Relaxed structures from a DFT study of one Zn atom on free-standing pristine hexagonal bilayer SiO2

They can include metastable forms and reference structures, such as a clean host or a free molecule. Learned potentials proposed many of the starting structures, and made any amorphous part.

A slab (O56Si28Zn), relaxed in r2SCAN+rVV10:
85
Lattice="13.1546 4.5569 0 -10.5236 9.1137 0 0 0 18" pbc="T T F"
O -1.33 2.304 5.576
O 1.3 2.254 5.576
O 3.931 2.303 5.576
O -5.236 4.557 5.576
O 0.028 4.557 5.575
O 5.287 4.557 5.576
O 10.552 4.558 5.574
O -6.592 6.811 5.577
O -1.33 6.811 5.577
O 3.933 6.813 5.577
O 9.194 6.813 5.575
O -3.96 6.859 5.577
O 1.302 6.858 5.578
O 6.563 6.857 5.576
O -7.867 9.114 5.576
O -2.603 9.114 5.576
O 2.657 9.114 5.577
O -3.963 11.366 5.576
O -1.332 11.419 5.577
O 1.3 11.368 5.577
O 3.931 11.416 5.574
Si 2.63 1.519 6.112
Si -0.001 3.039 6.112
Si 5.26 3.038 6.113
Si -5.263 6.076 6.113
Si 0 6.075 6.113
Si 5.261 6.075 6.113
Si 10.523 6.076 6.111
Si -7.894 7.595 6.112
Si -2.631 7.595 6.113
Si 2.631 7.595 6.114
Si 7.892 7.595 6.113
Si -2.633 10.633 6.113
Si 2.63 10.633 6.112
Si -0.001 12.153 6.111
O 2.63 1.518 7.724
O 0 3.04 7.724
O 5.261 3.04 7.724
O -5.264 6.076 7.724
O -0.002 6.073 7.725
O 5.262 6.074 7.725
O 10.521 6.076 7.723
O -7.896 7.594 7.724
O -2.633 7.595 7.724
O 2.633 7.594 7.725
O 7.891 7.595 7.724
O -2.634 10.631 7.724
O 2.631 10.634 7.724
O -0.001 12.155 7.723
Si 2.63 1.519 9.335
Si -0.001 3.039 9.335
Si 5.261 3.038 9.336
Si -5.262 6.075 9.336
Si 0 6.076 9.337
Si 5.262 6.075 9.337
Si 10.522 6.076 9.334
Si -7.893 7.594 9.335
Si -2.631 7.594 9.336
Si 2.631 7.595 9.336
Si 7.891 7.595 9.336
Si -2.633 10.632 9.336
Si 2.63 10.632 9.335
Si -0.002 12.152 9.334
O -1.316 2.277 9.87
O 1.315 2.28 9.871
O 3.946 2.277 9.872
O 6.576 2.279 9.872
O -0.004 4.557 9.875
O 5.258 4.557 9.874
O 10.517 4.557 9.871
O -6.575 6.839 9.872
O -3.944 6.83 9.872
O -1.313 6.839 9.873
O 1.318 6.831 9.872
O 3.949 6.839 9.873
O 6.579 6.832 9.873
O 9.209 6.839 9.872
O -7.896 9.113 9.871
O -2.635 9.113 9.873
O 2.625 9.114 9.872
O 7.887 9.114 9.873
O -1.316 11.389 9.87
O 1.316 11.396 9.87
O 3.948 11.387 9.872
Zn 13.141 4.565 12.426

A slab (O56Si28Zn), relaxed in r2SCAN+rVV10:
85
Lattice="13.1546 4.5569 0 -10.5236 9.1137 0 0 0 18" pbc="T T F"
O -1.287 2.269 5.571
O 1.343 2.273 5.572
O 3.974 2.269 5.571
O -5.238 4.55 5.571
O 0.024 4.55 5.572
O 5.285 4.55 5.571
O 10.548 4.55 5.571
O -6.549 6.83 5.572
O -3.918 6.825 5.572
O -1.287 6.83 5.572
O 1.344 6.826 5.572
O 3.975 6.831 5.571
O 6.606 6.825 5.571
O 9.236 6.831 5.571
O -7.869 9.106 5.572
O -2.607 9.106 5.571
O 2.655 9.107 5.572
O -3.918 11.387 5.571
O -1.288 11.383 5.571
O 1.344 11.387 5.571
O 3.974 11.383 5.572
Si 2.658 1.512 6.108
Si 0.027 3.031 6.108
Si 5.288 3.031 6.108
Si -5.235 6.069 6.108
Si 0.027 6.069 6.108
Si 5.288 6.069 6.108
Si 10.55 6.069 6.108
Si -7.866 7.588 6.108
Si -2.604 7.587 6.108
Si 2.658 7.588 6.108
Si 7.919 7.588 6.108
Si -2.604 10.625 6.108
Si 2.658 10.626 6.108
Si 0.027 12.144 6.107
O 2.658 1.512 7.72
O 0.026 3.031 7.72
O 5.288 3.031 7.719
O -5.235 6.068 7.72
O 0.027 6.069 7.72
O 5.289 6.068 7.719
O 10.55 6.069 7.719
O -7.866 7.588 7.72
O -2.604 7.588 7.72
O 2.658 7.588 7.72
O 7.919 7.588 7.719
O -2.604 10.625 7.719
O 2.657 10.626 7.72
O 0.027 12.144 7.719
Si 2.657 1.512 9.331
Si 0.027 3.031 9.331
Si 5.288 3.03 9.331
Si -5.235 6.069 9.331
Si 0.027 6.069 9.331
Si 5.288 6.069 9.331
Si 10.551 6.069 9.331
Si -7.866 7.588 9.331
Si -2.604 7.587 9.331
Si 2.657 7.588 9.331
Si 7.919 7.588 9.331
Si -2.604 10.625 9.331
Si 2.658 10.626 9.331
Si 0.027 12.144 9.33
O -1.29 2.274 9.868
O 1.341 2.269 9.868
O 3.972 2.273 9.868
O -5.233 4.55 9.868
O 0.03 4.55 9.868
O 5.29 4.55 9.867
O 10.553 4.55 9.867
O -6.552 6.826 9.868
O -3.921 6.83 9.868
O -1.29 6.826 9.868
O 1.341 6.83 9.868
O 3.972 6.826 9.868
O 6.602 6.83 9.867
O 9.234 6.827 9.867
O -7.864 9.106 9.868
O -2.602 9.106 9.868
O 2.66 9.107 9.868
O -3.921 11.382 9.867
O -1.289 11.386 9.867
O 1.341 11.383 9.868
O 3.972 11.387 9.868
Zn 7.918 4.55 12.429

A slab (O56Si28Zn), relaxed in r2SCAN+rVV10:
85
Lattice="13.1546 4.5569 0 -10.5236 9.1137 0 0 0 18" pbc="T T F"
O 1.327 2.247 5.568
O -1.304 2.275 5.568
O 3.958 2.275 5.568
O -5.226 4.54 5.568
O 0.036 4.54 5.568
O 5.298 4.54 5.568
O 10.559 4.539 5.568
O -6.566 6.804 5.568
O -3.935 6.832 5.568
O -1.304 6.804 5.568
O 1.327 6.832 5.568
O 3.958 6.804 5.568
O 6.589 6.832 5.568
O 9.22 6.804 5.568
O -7.857 9.097 5.568
O -2.595 9.097 5.568
O 2.667 9.096 5.568
O -3.935 11.361 5.568
O -1.304 11.389 5.568
O 1.327 11.361 5.568
O 3.958 11.389 5.568
Si 2.65 1.502 6.105
Si 0.02 3.021 6.104
Si 5.281 3.021 6.105
Si -5.242 6.059 6.104
Si 0.02 6.059 6.104
Si 5.281 6.059 6.105
Si 10.543 6.058 6.104
Si -7.873 7.578 6.105
Si -2.611 7.578 6.104
Si 2.65 7.578 6.105
Si 7.912 7.577 6.104
Si -2.611 10.615 6.105
Si 2.65 10.615 6.105
Si 0.019 12.134 6.105
O 2.65 1.502 7.716
O 0.02 3.021 7.716
O 5.281 3.021 7.716
O -5.242 6.059 7.716
O 0.02 6.059 7.716
O 5.282 6.059 7.716
O 10.543 6.058 7.716
O -7.873 7.577 7.716
O -2.612 7.578 7.716
O 2.65 7.577 7.716
O 7.912 7.577 7.716
O -2.612 10.615 7.716
O 2.65 10.615 7.716
O 0.019 12.135 7.716
Si 2.651 1.502 9.328
Si 0.02 3.02 9.327
Si 5.281 3.021 9.328
Si -5.243 6.059 9.327
Si 0.02 6.059 9.327
Si 5.281 6.058 9.328
Si 10.543 6.058 9.327
Si -7.873 7.578 9.328
Si -2.611 7.578 9.327
Si 2.651 7.578 9.328
Si 7.911 7.577 9.327
Si -2.612 10.616 9.328
Si 2.65 10.615 9.328
Si 0.019 12.134 9.328
O -1.299 2.265 9.863
O 1.332 2.256 9.864
O 3.963 2.266 9.864
O -5.238 4.54 9.863
O 0.026 4.54 9.863
O 5.287 4.54 9.864
O 10.549 4.539 9.864
O -6.561 6.813 9.864
O -3.93 6.824 9.863
O -1.298 6.814 9.863
O 1.332 6.823 9.864
O 3.963 6.813 9.864
O 6.594 6.823 9.864
O 9.224 6.812 9.863
O -7.868 9.096 9.864
O -2.606 9.097 9.864
O 2.656 9.097 9.864
O -3.93 11.37 9.864
O -1.299 11.38 9.864
O 1.332 11.37 9.864
O 3.963 11.38 9.864
Zn -2.607 4.537 12.432

A slab (O56Si28Zn), relaxed in r2SCAN+rVV10:
85
Lattice="13.1546 4.5569 0 -10.5236 9.1137 0 0 0 18" pbc="T T F"
O -1.324 2.289 5.169
O 1.308 2.266 5.169
O 3.939 2.289 5.169
O -5.25 4.556 5.17
O 0.012 4.556 5.17
O 5.274 4.556 5.17
O 10.536 4.556 5.169
O -6.585 6.823 5.17
O -3.954 6.846 5.17
O -1.323 6.823 5.169
O 1.308 6.846 5.169
O 3.939 6.823 5.17
O 6.569 6.846 5.17
O 9.2 6.823 5.169
O -7.881 9.113 5.169
O -2.619 9.113 5.17
O 2.643 9.113 5.17
O -3.954 11.38 5.17
O -1.323 11.403 5.17
O 1.308 11.38 5.17
O 3.939 11.403 5.17
Si 2.63 1.518 5.706
Si -0.001 3.037 5.705
Si 5.261 3.037 5.706
Si -5.263 6.075 5.707
Si -0.001 6.076 5.705
Si 5.261 6.075 5.707
Si 10.522 6.075 5.706
Si -7.894 7.594 5.706
Si -2.632 7.594 5.706
Si 2.63 7.594 5.706
Si 7.891 7.594 5.706
Si -2.632 10.632 5.707
Si 2.63 10.632 5.707
Si -0.001 12.151 5.706
O 2.631 1.518 7.317
O -0.001 3.037 7.317
O 5.26 3.037 7.318
O -5.263 6.075 7.318
O -0.001 6.077 7.317
O 5.261 6.075 7.318
O 10.521 6.075 7.317
O -7.894 7.594 7.318
O -2.632 7.593 7.318
O 2.629 7.594 7.318
O 7.892 7.594 7.318
O -2.632 10.632 7.318
O 2.63 10.632 7.318
O -0.001 12.151 7.318
Si 2.631 1.518 8.929
Si -0.001 3.037 8.928
Si 5.261 3.037 8.93
Si -5.263 6.075 8.93
Si -0.001 6.077 8.928
Si 5.26 6.075 8.93
Si 10.521 6.074 8.929
Si -7.894 7.594 8.93
Si -2.632 7.594 8.93
Si 2.63 7.594 8.93
Si 7.891 7.594 8.93
Si -2.632 10.632 8.93
Si 2.63 10.632 8.93
Si -0.001 12.151 8.93
O -1.315 2.275 9.464
O 1.316 2.28 9.463
O 3.947 2.275 9.466
O 6.578 2.281 9.466
O -0.005 4.557 9.463
O 5.257 4.556 9.466
O 10.519 4.556 9.466
O -6.577 6.837 9.466
O -3.946 6.831 9.466
O -1.315 6.838 9.466
O 1.316 6.832 9.466
O 3.947 6.838 9.466
O 6.578 6.832 9.466
O 9.208 6.837 9.466
O -7.897 9.113 9.466
O -2.636 9.113 9.466
O 2.626 9.113 9.466
O 7.888 9.113 9.466
O -1.315 11.388 9.466
O 1.316 11.394 9.466
O 3.947 11.389 9.466
Zn 0.011 3.118 12.831

A slab (O56Si28Zn), relaxed in r2SCAN+rVV10:
85
Lattice="13.1546 4.5569 0 -10.5236 9.1137 0 0 0 18" pbc="T T F"
O 3.951 2.282 6.835
O -0.01 4.564 6.835
O -6.568 6.84 6.834
O 9.202 6.838 6.835
O 2.632 9.109 6.834
O -1.315 11.379 6.833
O -1.32 2.28 6.865
O 1.319 2.292 6.864
O 6.581 2.286 6.856
O 5.262 4.559 6.853
O 10.51 4.554 6.863
O -3.94 6.824 6.852
O -1.311 6.848 6.852
O 1.316 6.833 6.856
O 3.944 6.832 6.853
O 6.574 6.837 6.853
O -7.887 9.117 6.864
O -2.648 9.113 6.853
O 7.887 9.113 6.857
O 1.315 11.387 6.864
O 3.954 11.385 6.865
Si 2.639 1.529 7.388
Si 5.261 3.04 7.388
Si -0.004 3.051 7.388
Si -5.262 6.077 7.388
Si -0.002 6.078 7.388
Si 5.261 6.076 7.39
Si 10.511 6.079 7.388
Si -7.881 7.593 7.388
Si -2.633 7.595 7.39
Si 2.631 7.595 7.388
Si 7.891 7.594 7.388
Si -2.632 10.632 7.388
Si 2.634 10.621 7.388
Si -0.01 12.143 7.388
Zn -0.001 0 9
O 2.679 1.552 9
O 5.255 3.037 9.001
O -0.003 3.098 9
O -5.267 6.084 9
O -0.005 6.07 9.001
O 5.26 6.076 9.001
O 10.47 6.1 9
O -7.839 7.57 9
O -2.631 7.595 9.001
O 2.631 7.603 9.001
O 7.896 7.587 9.001
O -2.623 10.635 9
O 2.632 10.573 9
O -0.052 12.119 9
Si 2.639 1.528 10.612
Si 5.261 3.039 10.613
Si -0.004 3.05 10.612
Si -5.262 6.077 10.613
Si -0.003 6.077 10.613
Si 5.26 6.076 10.612
Si 10.51 6.079 10.612
Si -7.882 7.592 10.612
Si -2.632 7.595 10.612
Si 2.63 7.594 10.613
Si 7.89 7.594 10.613
Si -2.632 10.632 10.613
Si 2.633 10.62 10.612
Si -0.01 12.143 10.612
O -1.322 2.283 11.135
O 1.318 2.29 11.137
O 6.578 2.281 11.145
O 5.266 4.558 11.149
O 10.511 4.554 11.136
O -3.943 6.829 11.149
O -1.314 6.843 11.15
O 1.314 6.835 11.146
O 3.942 6.829 11.149
O 6.571 6.84 11.149
O -7.888 9.117 11.136
O -2.642 9.113 11.149
O 7.891 9.114 11.144
O 1.313 11.385 11.136
O 3.953 11.384 11.135
O 3.95 2.283 11.166
O -0.008 4.563 11.166
O -6.57 6.839 11.167
O 9.2 6.835 11.166
O 2.632 9.108 11.167
O -1.317 11.382 11.167
